Relaxed structures from a DFT study of Si on Ga's site at the Ga core of the 90° Shockley partial in GaAs (F-43m)

They can include metastable forms and reference structures, such as a clean host or a free molecule. Learned potentials proposed many of the starting structures, and made any amorphous part.

The defect in the dipole's cell (As288Ga287Si, charge +2, net moment 1 μB), relaxed in r2SCAN:
576
Lattice="19.6274 -19.6999 0.0151 21.968 19.6999 -0.0305 0 0 16.0337" pbc="T T T"
As 15.68 -13.529 0.01
As 22.621 -13.534 0.006
Ga 17.999 -12.707 0.011
As 10.982 -10.258 0.021
As 17.969 -10.247 0.009
As 24.879 -10.234 0.002
Ga 20.287 -9.431 0.007
As 20.324 -6.973 0.009
As 27.202 -6.989 0.001
Ga 22.641 -6.152 0.005
Ga 29.506 -6.2 0.02
Ga 8.601 -6.128 0.016
Ga 15.703 -6.142 0.005
As 8.511 -3.659 0.009
As 15.826 -3.683 0.005
As 22.763 -3.692 0.005
As 29.564 -3.744 0.014
Ga 3.807 -2.873 0.007
Ga 18.189 -2.868 0.008
Ga 25.083 -2.863 -0.004
As 18.514 -0.422 0.021
Ga 1.107 0.42 0.009
Ga 7.882 0.432 0.017
Ga 20.844 0.423 -0.004
As 35.448 2.825 0.002
As 21.14 2.87 0.001
As 14.368 2.994 -0.001
Ga 23.474 3.707 -0.003
Ga 37.757 3.713 -0.014
Ga 16.654 3.756 0.001
As 30.603 6.101 0.03
As 16.712 6.187 0.007
As 23.583 6.162 -0.001
Ga 19.009 6.992 -0.001
Ga 25.914 6.973 0.002
Ga 32.94 6.952 -0.001
As 12.134 9.411 -0.014
As 19.025 9.437 0.003
As 25.95 9.435 -0.002
Ga 14.433 10.205 0.026
Ga 21.323 10.263 -0.006
Ga 28.276 10.254 0.009
As 21.282 12.718 -0.011
As 28.251 12.723 -0.009
Ga 16.69 13.463 -0.01
Ga 23.584 13.539 -0.015
As 23.473 15.996 -0.026
Ga 18.851 16.798 -0.022
As 3.457 -0.418 0.053
Ga 30.588 3.616 0.085
As 14.406 12.643 0.069
Ga 31.875 -3.017 0.216
Ga 13.917 0.611 0.265
As 32.434 -0.627 0.725
Ga 11.653 0.646 1.235
As 34.728 -0.619 1.739
Ga 12.172 -6.049 1.946
As 12.225 -3.55 1.854
As 28.79 -0.477 1.949
Ga 24.324 0.426 1.936
As 10.978 2.942 1.877
Ga 8.705 7.008 1.937
As 16.984 -16.815 2.009
Ga 19.286 -15.981 2.012
As 19.169 -13.53 2.011
As 26.048 -13.506 1.99
Ga 14.471 -12.744 2.016
Ga 21.471 -12.708 2.008
As 14.466 -10.26 2.011
As 21.438 -10.256 2.008
As 28.31 -10.262 1.985
Ga 30.618 -9.508 2.001
Ga 9.817 -9.402 2.028
Ga 16.8 -9.432 2.016
Ga 23.739 -9.43 2.008
As 30.608 -7.082 2.008
As 16.839 -6.963 2.023
As 23.769 -6.98 2.008
As 9.829 -6.906 2.014
Ga 19.177 -6.152 2.016
Ga 26.074 -6.173 2.002
As 5.023 -3.679 2.018
As 19.303 -3.692 2.023
As 26.166 -3.718 2
Ga 35.108 -3.038 2.007
Ga 21.642 -2.859 2.006
Ga 28.47 -2.934 2.014
Ga 14.675 -2.817 1.988
As 21.965 -0.411 1.992
Ga 4.634 0.43 2.043
Ga 39.278 0.433 1.967
As 4.237 2.874 1.995
As 17.712 2.871 2.01
As 24.636 2.871 1.99
Ga 34.156 3.571 2.008
Ga 20.022 3.701 2.008
Ga 27.01 3.667 1.999
Ga 6.484 3.759 1.956
Ga 13.221 3.839 1.964
As 27.088 6.136 2.001
As 34.102 6.072 1.995
As 13.275 6.249 2.001
As 20.127 6.154 2.005
Ga 29.437 6.937 2.04
Ga 15.583 6.991 2.012
Ga 22.437 6.986 2.003
As 15.585 9.423 2.026
As 22.473 9.443 2.001
As 29.463 9.426 2.013
Ga 17.876 10.243 2.009
Ga 24.788 10.266 2
As 17.835 12.689 2.007
As 24.761 12.728 1.993
Ga 20.12 13.523 1.995
Ga 27.078 13.557 1.997
As 20.009 15.977 1.982
Ga 22.288 16.815 1.977
As 21.971 19.273 1.978
Ga 32.893 -6.303 2.116
Ga 7.343 -2.824 2.055
As 15.169 -0.402 2.092
Ga 17.477 0.419 2.053
As 31.71 2.77 2.138
As 32.856 -3.873 2.241
As 7.039 -0.362 2.156
Ga 31.034 0.395 2.454
As 11.629 -0.352 3.602
Ga 11.139 -2.77 3.916
As 38.085 -0.429 3.911
Ga 27.644 0.403 3.904
Ga 35.697 0.415 3.877
Ga 9.883 3.822 3.907
As 9.853 6.243 3.939
As 20.442 -16.822 4.013
Ga 22.726 -15.984 4.013
As 15.676 -13.539 4.015
As 22.618 -13.538 4.011
Ga 17.998 -12.715 4.014
Ga 24.906 -12.716 4.007
As 10.981 -10.265 4.026
As 17.97 -10.256 4.015
As 24.867 -10.274 4.008
Ga 27.162 -9.478 3.994
Ga 13.301 -9.388 4.005
Ga 20.289 -9.438 4.013
As 20.326 -6.982 4.014
As 27.16 -7.046 4.004
As 13.32 -6.894 3.984
Ga 29.469 -6.335 4.011
Ga 22.64 -6.154 4.01
Ga 15.679 -6.111 4.024
Ga 8.666 -6.038 4.025
As 29.461 -3.921 4.001
As 36.241 -3.767 4.031
As 22.758 -3.699 4.007
As 15.772 -3.644 4.036
As 8.682 -3.528 4.023
Ga 3.791 -2.887 4.014
Ga 25.074 -2.877 4.001
Ga 18.158 -2.85 4.023
As 3.462 -0.429 4.005
As 25.343 -0.424 3.977
Ga 1.134 0.426 3.989
Ga 20.864 0.422 4.028
As 28.149 2.826 4.026
As 14.276 2.884 3.958
As 21.151 2.871 4.007
As 35.419 2.858 3.995
As 7.602 3.009 3.984
Ga 16.585 3.692 4.007
Ga 23.486 3.702 3.998
Ga 37.756 3.702 3.976
As 16.681 6.143 4.015
As 23.595 6.162 4.001
Ga 32.94 6.94 4.007
Ga 12.145 7.027 4.004
Ga 18.985 6.964 4.008
Ga 25.926 6.982 4.002
As 12.133 9.449 4.01
As 19.014 9.415 4.008
As 25.968 9.452 4
Ga 14.444 10.198 4.039
Ga 21.312 10.25 4.005
Ga 28.298 10.287 4.009
As 21.275 12.706 3.999
As 28.3 12.772 3.997
Ga 16.693 13.483 4.019
Ga 23.576 13.529 3.995
As 23.462 15.985 3.983
Ga 18.856 16.819 3.979
As 18.507 -0.406 4.086
Ga 13.985 0.428 4.06
Ga 30.57 3.608 4.133
As 30.596 6.095 4.073
As 14.426 12.625 4.08
Ga 31.67 -3.045 4.244
Ga 8.008 0.62 4.217
As 31.153 -0.641 4.772
Ga 10.399 0.635 5.458
As 28.849 -0.626 5.763
As 34.78 -0.481 5.924
Ga 39.258 0.423 5.925
As 10.945 2.97 5.913
As 16.964 -16.822 6.014
Ga 19.274 -15.992 6.016
As 19.161 -13.538 6.02
As 26.05 -13.503 6.02
Ga 14.506 -12.697 6.019
Ga 21.467 -12.719 6.019
As 21.432 -10.265 6.019
As 28.311 -10.254 6
As 14.481 -10.226 6.008
Ga 30.613 -9.478 6.03
Ga 9.816 -9.406 6.03
Ga 16.814 -9.422 6.017
Ga 23.733 -9.444 6.012
As 30.606 -7.051 6.039
As 16.851 -6.961 6.014
As 23.756 -6.995 6.015
As 9.826 -6.912 6.029
Ga 19.186 -6.151 6.016
Ga 26.061 -6.206 6.011
Ga 12.168 -6.059 6.007
As 26.127 -3.76 6.012
As 5.005 -3.704 6.013
As 19.311 -3.695 6.014
As 12.218 -3.564 5.997
Ga 28.426 -3.03 5.987
Ga 7.32 -2.854 6.012
Ga 21.649 -2.864 6.013
Ga 35.082 -2.944 6.017
As 21.975 -0.417 6.023
Ga 4.505 0.436 6.018
Ga 24.299 0.437 6.001
As 4.241 2.886 6.001
As 17.69 2.866 6.016
As 24.618 2.88 6.01
Ga 13.257 3.737 5.981
Ga 20.014 3.69 6.008
Ga 26.976 3.695 6.003
Ga 34.237 3.689 6.037
Ga 6.501 3.761 6.023
As 20.123 6.147 6.011
As 13.262 6.177 5.996
As 27.076 6.156 6.014
As 34.155 6.152 6.01
Ga 8.709 7.014 5.96
Ga 15.564 6.969 6.021
Ga 22.437 6.976 6.006
Ga 29.42 6.965 6.049
As 15.579 9.407 6.041
As 22.471 9.434 6.007
As 29.456 9.443 6.022
Ga 17.875 10.224 6.013
Ga 24.786 10.253 6.005
As 17.844 12.669 6.01
As 24.754 12.715 5.998
Ga 20.122 13.53 6.001
Ga 27.07 13.536 5.997
As 20.012 15.988 5.987
Ga 22.294 16.825 5.986
As 21.991 19.285 5.96
Ga 32.902 -6.289 6.093
Ga 14.63 -2.781 6.056
As 6.818 -0.42 6.089
Ga 17.3 0.426 6.074
As 32.87 -3.857 6.173
As 14.883 -0.326 6.2
As 31.91 2.823 6.151
Ga 32.553 0.441 6.459
As 10.177 -0.406 7.704
Ga 10.822 -2.805 7.918
As 25.503 -0.423 7.94
Ga 27.898 0.416 7.898
Ga 35.934 0.391 7.878
Ga 9.863 3.805 7.932
As 20.438 -16.824 8.02
Ga 22.724 -15.991 8.022
As 15.68 -13.528 8.025
As 22.626 -13.537 8.021
Ga 18 -12.707 8.026
Ga 24.906 -12.681 8.016
As 10.981 -10.255 8.039
As 17.969 -10.247 8.024
As 24.881 -10.239 8.017
Ga 13.31 -9.41 8.018
Ga 20.288 -9.431 8.022
Ga 27.183 -9.436 8.006
As 20.324 -6.973 8.024
As 27.203 -6.99 8.018
As 13.347 -6.929 7.998
Ga 22.642 -6.152 8.02
Ga 29.507 -6.201 8.037
Ga 8.596 -6.134 8.036
Ga 15.699 -6.137 8.02
As 36.232 -3.794 8.004
As 8.509 -3.672 8.039
As 15.821 -3.678 8.014
As 22.763 -3.692 8.019
As 29.564 -3.744 8.031
Ga 3.819 -2.87 8.028
Ga 18.184 -2.866 8.021
Ga 25.083 -2.865 8.011
As 18.505 -0.42 8.024
As 38.232 -0.437 7.959
Ga 1.134 0.422 8.022
Ga 20.838 0.423 8.005
As 35.448 2.826 8.018
As 7.632 2.889 8.003
As 21.138 2.87 8.015
As 28.186 2.854 7.983
As 14.361 3 8.018
Ga 23.473 3.707 8.012
Ga 37.758 3.714 8.001
Ga 16.649 3.756 8.023
As 30.602 6.102 8.047
As 9.842 6.227 7.962
As 16.714 6.188 8.025
As 23.582 6.161 8.016
Ga 12.144 6.995 7.997
Ga 19.01 6.994 8.017
Ga 25.913 6.972 8.019
Ga 32.939 6.954 8.016
As 12.137 9.42 8.005
As 19.027 9.439 8.02
As 25.948 9.434 8.015
Ga 14.435 10.211 8.045
Ga 21.325 10.265 8.011
Ga 28.273 10.252 8.027
As 21.286 12.721 8.006
As 28.247 12.719 8.011
Ga 16.692 13.466 8.007
Ga 23.588 13.543 8.003
As 23.482 16.001 7.992
Ga 18.853 16.799 7.994
As 3.502 -0.411 8.073
Ga 7.905 0.424 8.1
Ga 30.588 3.616 8.102
As 14.408 12.647 8.086
Ga 31.875 -3.017 8.233
Ga 13.885 0.622 8.311
As 32.433 -0.627 8.742
Ga 11.633 0.651 9.345
As 34.729 -0.618 9.755
As 12.234 -3.544 9.891
Ga 24.323 0.425 9.949
As 10.973 2.964 9.906
As 16.986 -16.814 10.023
Ga 19.288 -15.981 10.027
As 19.17 -13.53 10.026
As 26.047 -13.506 10.009
Ga 14.471 -12.744 10.031
Ga 21.473 -12.709 10.022
As 14.466 -10.26 10.025
As 21.439 -10.256 10.023
As 28.307 -10.254 10.008
Ga 30.618 -9.505 10.021
Ga 9.818 -9.399 10.047
Ga 16.801 -9.432 10.031
Ga 23.74 -9.43 10.022
As 30.608 -7.08 10.027
As 16.84 -6.963 10.035
As 23.769 -6.98 10.023
As 9.83 -6.903 10.035
Ga 19.178 -6.152 10.03
Ga 26.074 -6.174 10.018
Ga 12.173 -6.044 9.975
As 5.028 -3.673 10.041
As 19.304 -3.691 10.034
As 26.166 -3.718 10.016
Ga 35.108 -3.037 10.024
Ga 21.643 -2.859 10.02
Ga 28.47 -2.934 10.03
Ga 14.687 -2.815 10.006
As 28.789 -0.477 9.966
As 21.964 -0.41 10.002
Ga 39.283 0.434 9.976
As 4.234 2.872 10.015
As 17.718 2.869 10.026
As 24.636 2.871 10.005
Ga 34.157 3.572 10.024
Ga 20.025 3.701 10.024
Ga 27.01 3.667 10.014
Ga 6.479 3.757 9.974
Ga 13.221 3.844 9.985
As 27.089 6.136 10.017
As 34.102 6.072 10.011
As 20.129 6.155 10.022
As 13.278 6.254 10.02
Ga 8.7 7.02 9.964
Ga 15.585 6.995 10.029
Ga 22.439 6.987 10.021
As 15.586 9.426 10.044
As 22.474 9.445 10.018
As 29.464 9.427 10.031
Ga 17.877 10.244 10.025
Ga 24.789 10.268 10.018
As 17.836 12.69 10.023
As 24.763 12.731 10.011
Ga 20.121 13.525 10.012
Ga 27.081 13.562 10.017
As 20.01 15.979 9.998
Ga 22.289 16.816 9.993
As 21.977 19.275 9.983
Ga 32.893 -6.302 10.133
Ga 7.346 -2.804 10.08
As 15.188 -0.403 10.103
Ga 4.658 0.43 10.089
Ga 17.489 0.416 10.065
Ga 29.437 6.938 10.057
As 7.058 -0.342 10.241
As 31.71 2.77 10.154
As 32.856 -3.872 10.258
Ga 31.034 0.395 10.471
As 11.712 -0.332 11.727
As 38.086 -0.428 11.922
Ga 27.642 0.403 11.92
Ga 35.698 0.415 11.892
Ga 9.845 3.827 11.91
As 20.437 -16.822 12.03
Ga 22.721 -15.984 12.032
As 15.677 -13.54 12.03
As 22.614 -13.537 12.028
Ga 17.999 -12.715 12.029
Ga 24.9 -12.711 12.021
As 10.983 -10.267 12.043
As 17.971 -10.256 12.03
As 24.864 -10.27 12.024
Ga 27.158 -9.473 12.015
Ga 13.304 -9.394 12.022
Ga 20.289 -9.438 12.028
As 20.326 -6.981 12.029
As 27.158 -7.042 12.024
As 13.327 -6.901 12.001
Ga 29.468 -6.333 12.029
Ga 22.64 -6.154 12.026
Ga 15.685 -6.116 12.04
Ga 8.669 -6.029 12.045
As 29.46 -3.92 12.019
As 36.241 -3.768 12.047
As 22.758 -3.698 12.023
As 15.784 -3.648 12.05
As 8.684 -3.515 12.049
Ga 3.783 -2.884 12.031
Ga 18.168 -2.852 12.039
Ga 25.073 -2.876 12.017
Ga 11.145 -2.763 11.951
As 3.439 -0.428 12.021
As 25.34 -0.423 11.992
Ga 1.122 0.425 12.003
Ga 20.874 0.422 12.042
As 28.148 2.826 12.042
As 14.293 2.88 11.967
As 21.156 2.872 12.023
As 35.42 2.857 12.01
As 7.576 3.012 12.011
Ga 16.597 3.693 12.022
Ga 23.49 3.703 12.014
Ga 37.756 3.701 11.992
As 16.684 6.143 12.031
As 9.851 6.246 11.963
As 23.597 6.163 12.018
Ga 32.941 6.939 12.024
Ga 12.144 7.025 12.022
Ga 18.987 6.965 12.025
Ga 25.928 6.984 12.019
As 12.132 9.447 12.029
As 19.014 9.415 12.025
As 25.97 9.454 12.017
Ga 21.312 10.25 12.022
Ga 28.3 10.29 12.026
As 21.274 12.705 12.016
As 28.304 12.776 12.015
Ga 16.692 13.482 12.036
Ga 23.574 13.528 12.012
As 23.457 15.983 12.001
Ga 18.855 16.818 11.994
As 18.522 -0.409 12.098
Ga 14.055 0.422 12.093
Ga 30.57 3.608 12.149
As 30.597 6.094 12.089
Ga 14.443 10.197 12.057
As 14.425 12.624 12.097
Ga 31.669 -3.044 12.261
Ga 8.06 0.645 12.338
As 31.152 -0.64 12.79
Si 10.317 0.649 13.374
As 28.848 -0.625 13.78
As 34.782 -0.481 13.94
Ga 39.25 0.422 13.941
As 10.927 2.907 13.892
As 16.961 -16.823 14.031
Ga 19.27 -15.992 14.034
As 19.159 -13.538 14.037
As 26.039 -13.49 14.039
Ga 14.508 -12.701 14.035
Ga 21.464 -12.717 14.035
As 21.43 -10.264 14.036
As 28.309 -10.253 14.019
As 14.484 -10.232 14.025
Ga 30.612 -9.479 14.048
Ga 9.817 -9.407 14.047
Ga 16.816 -9.424 14.034
Ga 23.731 -9.442 14.029
As 16.854 -6.963 14.031
As 23.755 -6.993 14.032
As 9.829 -6.912 14.046
Ga 19.188 -6.152 14.034
Ga 26.059 -6.203 14.03
Ga 12.175 -6.073 14.024
As 26.126 -3.757 14.03
As 4.996 -3.708 14.028
As 19.315 -3.696 14.033
As 12.241 -3.579 14.006
Ga 28.426 -3.029 14.004
Ga 21.652 -2.864 14.031
Ga 35.082 -2.945 14.034
Ga 7.3 -2.834 14.027
As 21.977 -0.417 14.043
Ga 4.463 0.428 14.045
Ga 24.3 0.437 14.019
As 4.227 2.885 14.021
As 17.701 2.866 14.031
As 24.619 2.881 14.028
Ga 13.261 3.699 13.99
Ga 20.022 3.691 14.024
Ga 26.977 3.696 14.02
Ga 6.478 3.78 14.03
As 13.247 6.148 14.01
As 20.126 6.148 14.028
As 27.077 6.156 14.031
As 34.156 6.151 14.027
Ga 8.702 7.014 13.978
Ga 15.554 6.952 14.036
Ga 22.439 6.976 14.022
As 22.471 9.433 14.024
As 29.457 9.444 14.038
Ga 17.869 10.216 14.029
Ga 24.786 10.252 14.021
As 17.84 12.663 14.027
As 24.752 12.713 14.015
Ga 20.117 13.526 14.018
Ga 27.067 13.535 14.013
As 20.007 15.984 14.004
Ga 22.287 16.823 14.003
As 21.978 19.284 13.974
As 30.605 -7.052 14.057
Ga 32.902 -6.29 14.11
Ga 14.654 -2.789 14.074
As 6.747 -0.415 14.093
Ga 17.338 0.424 14.095
Ga 34.237 3.688 14.053
Ga 29.421 6.966 14.066
As 15.572 9.393 14.057
As 32.87 -3.857 14.19
As 14.941 -0.339 14.22
As 31.911 2.822 14.168
Ga 32.554 0.441 14.475
As 10.178 -0.371 15.574
Ga 10.829 -2.806 15.892
Ga 27.897 0.416 15.916
Ga 35.933 0.39 15.897
Ga 9.852 3.771 15.943
As 20.432 -16.823 16.04
Ga 22.718 -15.988 16.039
Ga 24.9 -12.675 16.035
Ga 13.313 -9.418 16.034
Ga 27.182 -9.434 16.024
As 13.353 -6.94 16.013
As 36.23 -3.796 16.021
As 25.502 -0.422 15.959
As 38.231 -0.437 15.979
As 7.612 2.893 16.004
As 28.185 2.855 16.001
As 9.845 6.2 15.964
Ga 12.142 6.984 16.01
